Relaxed structures from a DFT study of randomly placed H atoms on N sites in TaN (P-6m2); 5.9 per 100 lattice sites, or 12% of the N sites

They can include metastable forms, forms that only their symmetry keeps from distorting, and reference structures, such as a clean host or a free molecule. Many lattices were held, and may come from another functional. Learned potentials proposed many of the starting structures, and made any amorphous part.

A periodic cell (12 H, 90 N and 102 Ta atoms), relaxed in PBEsol with the lattice free:
204
Lattice="8.7796 -0.0165 -8.6185 5.8289 10.1231 5.7406 7.3297 -7.6214 8.6175" pbc="T T T"
Ta 5.869 -0.006 -5.744
Ta 8.794 -0.011 -5.743
Ta 10.25 2.526 -5.748
H 11.215 -1.726 -4.399
N 8.767 -1.701 -4.303
N 7.335 0.833 -4.304
N 10.259 0.838 -4.316
N 8.789 3.369 -4.31
N 11.716 3.382 -4.321
Ta 13.328 -2.662 -2.973
Ta 10.251 -2.586 -2.896
Ta 5.864 -0.011 -2.874
Ta 8.82 -0.019 -2.876
Ta 7.331 2.525 -2.873
Ta 10.25 2.536 -2.873
Ta 13.187 2.539 -2.888
Ta 8.783 5.057 -2.871
Ta 11.717 5.06 -2.872
Ta 13.167 7.579 -2.873
Ta 11.794 0.099 -2.839
N 7.338 0.827 -1.451
N 5.862 3.379 -1.451
N 13.215 -4.291 -1.424
H 11.574 -2.398 -1.439
N 5.879 -1.698 -1.435
N 8.813 -1.711 -1.449
N 14.701 -1.737 -1.429
H 12.602 -0.832 -1.421
N 4.403 0.845 -1.442
N 10.265 0.848 -1.441
N 14.635 3.346 -1.425
N 8.788 3.368 -1.44
N 11.704 3.383 -1.44
N 10.249 5.902 -1.439
N 13.145 5.895 -1.416
N 11.698 8.425 -1.434
N 14.599 8.446 -1.445
Ta 11.739 -5.096 -0.007
Ta 14.66 -5.106 0.008
Ta 10.245 -2.585 -0.017
Ta 13.207 -2.576 -0.033
Ta 16.129 -2.571 0.002
Ta 7.343 -2.525 0.01
Ta 14.648 -0.056 -0.01
Ta 0.017 0.003 -0.001
Ta 2.94 0.015 0.004
Ta 5.862 -0.004 -0.012
Ta 8.806 -0.006 -0.008
Ta 11.715 0.019 -0.007
Ta 4.409 2.543 -0.009
Ta 7.318 2.515 -0.005
Ta 10.264 2.498 0.006
Ta 13.151 2.512 -0.014
Ta 16.078 2.495 -0.005
Ta 11.679 5.043 0.008
Ta 14.58 5.017 0.014
Ta 5.864 5.066 -0.004
Ta 8.773 5.074 0.002
Ta 10.234 7.59 0.003
Ta 13.155 7.577 0.003
Ta 16.042 7.57 -0.041
N 14.663 -6.79 1.44
N 10.255 -4.27 1.425
N 13.193 -4.253 1.428
N 16.122 -4.257 1.44
N 2.916 -1.663 1.415
N 8.79 -1.691 1.437
N 11.726 -1.725 1.419
N 14.655 -1.733 1.427
N 17.582 -1.723 1.432
N 5.887 -1.648 1.423
N 7.334 0.837 1.408
N 10.24 0.812 1.444
N 13.196 0.802 1.427
N 16.108 0.806 1.427
N 1.47 0.861 1.435
N 4.401 0.868 1.419
N 14.63 3.331 1.435
N 17.535 3.347 1.442
N 2.934 3.39 1.427
N 5.863 3.384 1.426
N 11.703 3.353 1.439
N 7.312 5.923 1.42
N 10.237 5.901 1.445
N 13.14 5.887 1.448
N 16.044 5.861 1.431
N 8.767 8.435 1.426
N 11.7 8.427 1.434
H 8.622 3.657 1.477
H 7.068 -4.023 1.594
Ta 4.387 -2.452 2.849
Ta 5.866 0.045 2.837
Ta 13.188 2.479 2.836
Ta 8.77 -5.103 2.859
Ta 11.725 -5.094 2.863
Ta 14.657 -5.098 2.874
Ta 10.245 -2.568 2.856
Ta 13.182 -2.565 2.858
Ta 16.116 -2.566 2.871
Ta 7.295 -2.528 2.899
Ta 2.939 0.028 2.867
Ta 8.787 -0.019 2.87
Ta 11.715 -0.036 2.856
Ta 14.645 -0.042 2.86
Ta 17.572 -0.037 2.869
Ta 7.36 2.537 2.858
Ta 10.256 2.496 2.882
Ta 16.107 2.49 2.864
Ta 19.03 2.505 2.873
Ta 4.389 2.551 2.855
Ta 14.609 5.025 2.867
Ta 17.556 5.036 2.863
Ta 2.941 5.073 2.871
Ta 5.863 5.086 2.878
Ta 8.776 5.103 2.894
Ta 11.691 5.05 2.902
Ta 7.276 7.595 2.864
Ta 10.248 7.581 2.877
Ta 13.161 7.574 2.883
H 3.787 -3.773 4.192
H 11.803 3.268 4.234
N 11.738 -6.777 4.299
N 10.272 -4.252 4.297
N 13.193 -4.25 4.301
N 8.804 -1.711 4.315
N 11.72 -1.719 4.293
N 14.65 -1.721 4.301
N 17.575 -1.721 4.309
N 7.338 0.812 4.304
N 10.252 0.794 4.309
N 13.183 0.8 4.28
N 16.108 0.803 4.299
N 19.034 0.804 4.307
N 4.441 0.901 4.269
N 8.799 3.345 4.311
N 14.65 3.328 4.281
N 17.568 3.331 4.302
N 20.494 3.317 4.323
N 16.086 5.84 4.283
N 4.394 5.923 4.308
N 7.32 5.916 4.313
N 10.279 5.908 4.328
N 13.16 5.878 4.326
N 5.826 8.446 4.289
N 7.39 -4.252 4.351
H 4.275 -1.267 4.364
H 5.992 3.382 4.377
H 8.953 8.427 4.355
Ta 10.27 -7.619 5.737
Ta 8.828 -5.094 5.746
Ta 11.739 -5.092 5.737
Ta 10.278 -2.556 5.738
Ta 13.186 -2.556 5.734
Ta 5.884 -0.048 5.704
Ta 8.789 -0.039 5.743
Ta 11.722 -0.006 5.733
Ta 14.644 -0.034 5.735
Ta 17.571 -0.037 5.742
Ta 10.231 2.495 5.745
Ta 13.204 2.513 5.697
Ta 16.117 2.486 5.735
Ta 19.031 2.488 5.745
Ta 8.839 5.027 5.727
Ta 14.649 4.984 5.711
Ta 7.319 7.618 5.718
Ta 5.943 -5.112 5.783
Ta 7.38 -2.586 5.763
Ta 7.333 2.499 5.753
Ta 5.896 5.093 5.782
Ta 10.259 7.571 5.764
Ta 11.768 5.108 5.943
H 7.571 5.917 7.043
N 8.813 -6.774 7.182
N 7.38 -4.25 7.207
N 10.28 -4.242 7.18
N 8.818 -1.711 7.188
N 11.729 -1.701 7.175
N 14.639 -1.707 7.173
N 7.321 0.809 7.175
N 10.246 0.826 7.182
N 13.179 0.838 7.169
N 16.107 0.811 7.175
H 11.522 3.278 7.213
N 14.659 3.334 7.161
N 17.567 3.336 7.175
N 8.772 3.354 7.189
N 10.197 5.918 7.224
Ta 8.812 -5.085 8.621
Ta 10.271 -2.547 8.613
Ta 8.794 -0.017 8.613
Ta 11.714 0 8.607
Ta 14.635 -0.014 8.609
Ta 10.219 2.532 8.626
Ta 13.167 2.549 8.596
Ta 16.1 2.499 8.608
Ta 8.72 5.052 8.597
Ta 11.587 5.152 8.774
N 11.725 -1.699 10.041
N 13.173 0.834 10.032
N 14.64 3.346 10.035
N 10.247 0.826 10.053
N 11.711 3.351 10.075
Ta 11.705 -0.016 11.485
Ta 13.182 2.5 11.482

A periodic cell (12 H, 90 N and 102 Ta atoms), relaxed in PBEsol with the lattice free:
204
Lattice="5.8599 -10.1394 2.8479 5.8568 -0.0274 -11.482 10.2407 7.6131 5.7547" pbc="T T T"
N 7.339 0.828 -10.043
Ta 10.276 -7.587 -8.64
Ta 8.75 -5.075 -8.619
Ta 7.313 -2.552 -8.608
Ta 10.271 -2.546 -8.571
Ta 5.869 0.001 -8.607
Ta 8.789 -0.022 -8.598
Ta 10.261 2.513 -8.605
N 8.799 -6.764 -7.2
N 11.74 -6.778 -7.207
N 7.241 -4.254 -7.182
N 13.244 -4.224 -7.187
H 9.714 -4.088 -7.154
N 5.843 -1.69 -7.187
N 8.767 -1.698 -7.163
N 11.739 -1.67 -7.179
N 7.332 0.842 -7.171
N 10.254 0.833 -7.167
N 13.179 0.843 -7.172
N 11.717 3.366 -7.169
Ta 10.268 -7.575 -5.766
Ta 13.199 -7.624 -5.763
Ta 8.696 -5.064 -5.754
Ta 11.795 -5.093 -5.791
Ta 14.674 -5.077 -5.762
Ta 7.282 -2.585 -5.756
Ta 14.639 -0.011 -5.753
Ta 10.249 -2.608 -5.731
Ta 13.173 -2.554 -5.737
Ta 16.157 -2.567 -5.748
Ta 5.882 -0.001 -5.739
Ta 8.791 -0.004 -5.707
Ta 11.719 -0.021 -5.737
Ta 10.255 2.522 -5.729
Ta 13.182 2.534 -5.73
Ta 16.098 2.523 -5.734
Ta 11.718 5.044 -5.729
Ta 14.662 5.056 -5.725
N 10.267 -9.28 -4.329
N 8.787 -6.758 -4.318
N 11.737 -6.779 -4.348
N 14.662 -6.781 -4.335
N 16.145 -4.251 -4.329
N 7.265 -4.242 -4.305
N 13.225 -4.241 -4.333
H 19.119 -4.247 -4.309
H 10.571 -4.098 -4.333
H 14.89 -1.814 -4.299
N 5.874 -1.686 -4.295
N 11.738 -1.702 -4.307
N 17.595 -1.691 -4.313
N 10.269 0.848 -4.29
N 13.189 0.811 -4.326
N 16.104 0.816 -4.313
N 19.03 0.836 -4.315
N 4.413 0.853 -4.304
N 7.331 0.866 -4.306
N 8.781 3.393 -4.316
N 11.733 3.377 -4.307
N 14.638 3.373 -4.293
N 17.526 3.374 -4.302
N 13.183 5.926 -4.298
N 16.12 5.923 -4.29
H 8.9 -1.529 -4.244
Ta 8.806 -10.12 -2.893
Ta 7.335 -7.608 -2.897
Ta 10.262 -7.587 -2.896
Ta 13.185 -7.589 -2.892
Ta 5.833 -5.079 -2.881
Ta 8.746 -5.053 -2.883
Ta 11.696 -5.061 -2.931
Ta 14.681 -5.066 -2.9
Ta 7.337 -2.562 -2.878
Ta 13.204 -2.573 -2.867
Ta 16.163 -2.572 -2.875
Ta 4.404 -2.525 -2.867
Ta 10.294 -2.531 -2.882
Ta 19.059 -2.511 -2.874
Ta 2.945 0.009 -2.867
Ta 5.882 0.002 -2.867
Ta 11.745 -0.042 -2.881
Ta 14.639 -0.022 -2.867
Ta 17.569 -0.015 -2.879
Ta 13.173 2.501 -2.856
Ta 16.079 2.508 -2.872
Ta 7.337 2.553 -2.868
Ta 10.261 2.578 -2.854
Ta 11.752 5.077 -2.86
Ta 14.623 5.106 -2.867
Ta 8.809 0.017 -2.835
N 5.867 -6.789 -1.471
N 8.799 -6.769 -1.458
N 11.721 -6.762 -1.455
N 7.313 -4.223 -1.457
N 10.255 -4.226 -1.452
N 4.404 -4.206 -1.43
N 16.135 -4.236 -1.435
H 13.599 -4.065 -1.449
N 2.941 -1.677 -1.428
N 5.863 -1.677 -1.426
N 8.773 -1.709 -1.427
N 11.737 -1.712 -1.431
N 14.673 -1.709 -1.445
N 17.592 -1.675 -1.428
N 20.521 -1.667 -1.443
H 10.239 0.075 -1.434
N 4.409 0.847 -1.434
N 13.189 0.804 -1.441
N 16.122 0.814 -1.439
N 7.313 0.859 -1.419
H 11.091 1.73 -1.415
H 14.663 2.811 -1.432
N 8.808 3.396 -1.413
N 13.177 5.952 -1.42
Ta 7.341 -7.612 -0.025
Ta 10.267 -7.608 -0.022
Ta 5.905 -5.115 -0.025
Ta 8.793 -5.077 -0.028
Ta 11.703 -5.075 -0.038
Ta 14.677 -5.062 -0.015
Ta 4.414 -2.52 0.012
Ta 7.318 -2.525 -0.005
Ta 10.244 -2.546 -0.009
Ta 13.185 -2.512 -0.013
Ta 16.117 -2.54 -0.006
Ta 19.052 -2.516 -0.008
Ta 2.938 0.006 0.007
Ta 5.863 0.014 0.006
Ta 8.777 0.002 -0.006
Ta 11.693 0 -0.022
Ta 14.662 -0.029 -0.023
Ta 17.583 0 -0.004
Ta 4.41 2.538 -0.001
Ta 7.337 2.546 0.004
Ta 13.173 2.546 -0.01
Ta 16.044 2.501 0.01
Ta 10.262 2.596 0.021
Ta 11.735 5.102 0.027
Ta 14.618 5.117 0.025
N 7.338 -9.293 1.417
N 5.884 -6.788 1.391
N 8.815 -6.763 1.412
N 11.733 -6.76 1.417
N 10.248 -4.223 1.421
N 13.186 -4.217 1.412
N 16.136 -4.211 1.429
H 5.621 -3.886 1.366
N 2.93 -1.67 1.441
N 5.874 -1.657 1.447
N 8.776 -1.696 1.44
N 11.701 -1.696 1.421
N 14.66 -1.693 1.43
N 17.584 -1.679 1.424
H 13.195 0.53 1.355
N 16.103 0.83 1.433
N 4.401 0.853 1.441
N 7.323 0.865 1.447
N 10.239 0.851 1.433
N 5.867 3.385 1.43
N 10.259 5.94 1.448
H 3.739 -3.995 1.461
N 8.777 3.4 1.458
N 11.724 3.43 1.472
N 14.627 3.415 1.455
N 13.182 5.949 1.461
Ta 7.349 -7.604 2.845
Ta 6.016 -5.068 2.786
Ta 11.736 -5.059 2.844
Ta 11.704 0.006 2.847
Ta 5.864 -10.128 2.85
Ta 8.82 -5.069 2.858
Ta 14.653 -5.051 2.858
Ta 7.32 -2.492 2.903
Ta 10.246 -2.53 2.86
Ta 13.183 -2.523 2.855
Ta 16.117 -2.523 2.86
Ta 5.866 0.025 2.876
Ta 8.796 0.014 2.865
Ta 14.649 0.002 2.858
Ta 10.26 2.546 2.877
Ta 7.327 2.562 2.878
Ta 13.175 2.597 2.872
Ta 8.798 5.081 2.888
Ta 11.714 5.097 2.888
N 8.815 -6.758 4.284
N 10.272 -4.218 4.279
N 13.189 -4.21 4.287
N 8.803 -1.67 4.311
N 11.727 -1.671 4.283
N 14.651 -1.678 4.294
N 17.578 -1.681 4.299
N 10.258 0.867 4.3
N 13.177 0.862 4.289
N 8.796 3.392 4.314
N 11.701 3.407 4.322
N 10.259 5.934 4.323
Ta 11.718 -5.07 5.718
Ta 13.193 -2.504 5.735
Ta 16.104 -2.523 5.736
Ta 11.713 0.013 5.728
Ta 14.644 0.02 5.727
Ta 13.16 2.548 5.754
Ta 11.72 5.089 5.757
N 14.651 -1.654 7.171

A periodic cell (12 H, 90 N and 102 Ta atoms), relaxed in PBEsol with the lattice free:
204
Lattice="-7.3218 7.6122 5.7453 -10.227 -7.5762 -2.8904 1.4915 -7.594 11.5008" pbc="T T T"
N -8.745 -6.741 -1.451
Ta -11.654 -4.986 -0.071
Ta -10.2 -7.546 -0.026
Ta -8.725 -5.064 0.015
Ta -5.828 -5.056 0.01
Ta -7.313 -2.517 0.003
Ta -4.389 -2.518 -0.002
N -10.191 -9.209 1.427
H -11.632 -6.898 1.416
N -8.748 -6.721 1.446
N -13.158 -4.191 1.415
N -10.224 -4.184 1.423
N -4.378 -4.206 1.439
N -14.636 -1.653 1.416
N -8.755 -1.653 1.433
N -5.827 -1.677 1.436
N -2.915 -1.677 1.428
N -11.718 -1.644 1.415
N -4.368 0.842 1.42
N -1.456 0.86 1.409
N -7.292 -4.171 1.465
Ta -13.178 -2.506 2.85
Ta -8.769 -10.069 2.877
Ta -7.302 -7.56 2.884
Ta -10.2 -7.545 2.88
Ta -11.684 -5.002 2.85
Ta -8.76 -5.009 2.875
Ta -5.849 -5.01 2.883
Ta -10.251 -2.495 2.851
Ta -7.269 -2.468 2.885
Ta -4.339 -2.532 2.875
Ta -1.41 -2.482 2.875
Ta -14.619 0.03 2.854
Ta -11.701 0.041 2.853
Ta -8.786 0.041 2.855
Ta -5.805 0.005 2.868
Ta -2.886 0.008 2.855
Ta -7.309 2.549 2.879
Ta -4.359 2.5 2.858
N -8.758 -11.783 4.3
N -10.201 -9.234 4.314
N -7.293 -9.248 4.319
N -11.674 -6.703 4.312
N -8.751 -6.704 4.32
N -5.829 -6.721 4.319
H -1.47 -4.563 4.295
N -13.146 -4.178 4.299
N -10.227 -4.174 4.308
N -7.286 -4.171 4.323
N -4.349 -4.21 4.325
N -11.71 -1.672 4.279
N -5.776 -1.687 4.317
N -2.876 -1.675 4.308
N -14.609 -1.647 4.281
H -9.021 -1.6 4.267
N -4.322 0.829 4.306
N -13.147 0.881 4.282
N -10.237 0.884 4.28
H -7.62 1.018 4.297
N -8.78 3.39 4.319
H -6.067 3.604 4.317
H -11.502 3.321 4.351
Ta -8.757 -10.085 5.749
Ta -5.85 -10.112 5.746
Ta -13.133 -7.563 5.738
Ta -10.218 -7.553 5.745
Ta -7.289 -7.566 5.747
Ta -4.365 -7.593 5.742
Ta -2.9 -5.066 5.748
Ta -14.609 -5.026 5.728
Ta -11.687 -5.028 5.734
Ta -16.095 -2.464 5.72
Ta -13.168 -2.491 5.731
Ta -10.235 -2.506 5.734
Ta -4.327 -2.53 5.746
Ta -14.608 0.041 5.725
Ta -11.653 0.016 5.706
Ta -8.754 0.008 5.715
Ta -5.798 -0.003 5.746
Ta -4.366 2.502 5.75
Ta -8.786 5.071 5.74
Ta -5.865 5.09 5.748
Ta -8.751 -5.012 5.752
Ta -5.83 -5.047 5.751
Ta -7.244 -2.501 5.77
Ta -1.402 -2.481 5.756
Ta -2.89 0.001 5.758
Ta -10.207 2.529 5.766
Ta -7.306 2.555 5.755
H -12.953 0.745 7.092
H -8.763 -11.775 7.176
N -7.292 -9.252 7.183
N -4.389 -9.275 7.174
N -10.219 -9.241 7.176
N -2.905 -6.763 7.18
N -11.683 -6.717 7.177
N -8.756 -6.727 7.175
N -5.827 -6.741 7.183
N -13.158 -4.186 7.174
N -10.233 -4.19 7.175
N -7.29 -4.202 7.191
N -4.359 -4.208 7.187
N -1.45 -4.203 7.179
N -11.692 -1.658 7.173
N -8.755 -1.677 7.177
N -5.798 -1.673 7.188
N -2.9 -1.676 7.203
N -14.623 -1.633 7.172
N -7.29 0.833 7.163
N -4.359 0.847 7.192
N -10.23 0.852 7.19
N -8.781 3.413 7.206
N -5.834 3.399 7.185
N -7.309 5.949 7.169
Ta -8.741 -15.144 8.601
Ta -7.258 -12.657 8.635
Ta -10.238 -12.634 8.581
Ta -11.664 -10.1 8.605
Ta -8.763 -10.089 8.627
Ta -5.844 -10.117 8.624
Ta -13.148 -7.567 8.606
Ta -10.224 -7.562 8.615
Ta -7.29 -7.557 8.622
Ta -4.362 -7.592 8.623
Ta -1.451 -7.604 8.632
Ta -2.907 -5.055 8.616
Ta -0.009 -5.08 8.594
Ta -14.618 -5.029 8.612
Ta -11.699 -5.028 8.61
Ta -8.784 -5.041 8.615
Ta -5.818 -5.046 8.626
Ta -13.166 -2.489 8.606
Ta -10.221 -2.509 8.608
Ta -7.288 -2.494 8.622
Ta -4.37 -2.523 8.627
Ta -1.439 -2.528 8.628
Ta -11.692 0.025 8.608
Ta -8.762 0.009 8.603
Ta -5.831 0.021 8.618
Ta -10.246 2.539 8.619
Ta -7.306 2.529 8.617
N -13.133 -9.253 10.036
N -14.61 -6.73 10.038
N -11.69 -6.719 10.045
N 0.016 -6.75 10.039
N -13.148 -4.185 10.043
N -10.247 -4.198 10.04
H -7.514 -4.216 10.033
N -1.46 -4.212 10.043
N -11.705 -1.661 10.044
N -8.772 -1.665 10.041
N -5.819 -1.655 10.041
N -7.307 0.839 10.039
N -10.231 0.857 10.044
H -8.526 -11.908 10.121
N -5.811 -11.79 10.064
N -7.285 -9.253 10.066
N -4.372 -9.262 10.069
N -10.227 -9.24 10.056
N -8.765 -6.724 10.052
N -5.825 -6.727 10.059
N -2.905 -6.743 10.06
N -4.361 -4.211 10.061
N -2.907 -1.675 10.063
N -4.374 0.853 10.061
H -5.877 3.066 10.059
Ta -11.685 -10.104 11.477
Ta -8.745 -10.07 11.502
Ta -13.148 -7.565 11.478
Ta -10.226 -7.562 11.479
Ta -7.288 -7.555 11.494
Ta -4.364 -7.584 11.496
Ta -1.43 -7.598 11.488
Ta -5.798 -5.055 11.522
Ta -14.608 -5.041 11.48
Ta -11.697 -5.029 11.484
Ta -8.79 -5.034 11.489
Ta -2.907 -5.049 11.49
Ta -10.25 -2.518 11.485
Ta -7.294 -2.546 11.469
Ta -4.373 -2.522 11.498
Ta -8.772 0.022 11.469
Ta -5.852 0.006 11.486
Ta -7.306 2.534 11.476
N -14.602 -6.722 12.911
N -11.689 -6.72 12.912
N -8.768 -6.723 12.909
N -5.803 -6.744 12.939
N -13.154 -4.185 12.917
N -10.245 -4.191 12.918
N -7.291 -4.2 12.913
N -4.338 -4.21 12.939
N -1.459 -4.203 12.903
H -8.764 -1.771 12.944
N -5.837 -1.678 12.927
N -7.324 0.818 12.93
Ta -11.693 -5.029 14.358
Ta -8.734 -5.039 14.352
Ta -10.222 -2.511 14.357
Ta -7.272 -2.544 14.371
Ta -4.374 -2.506 14.37
Ta -5.854 0.013 14.367
N -8.755 -1.678 15.815
N -5.833 -1.649 15.817
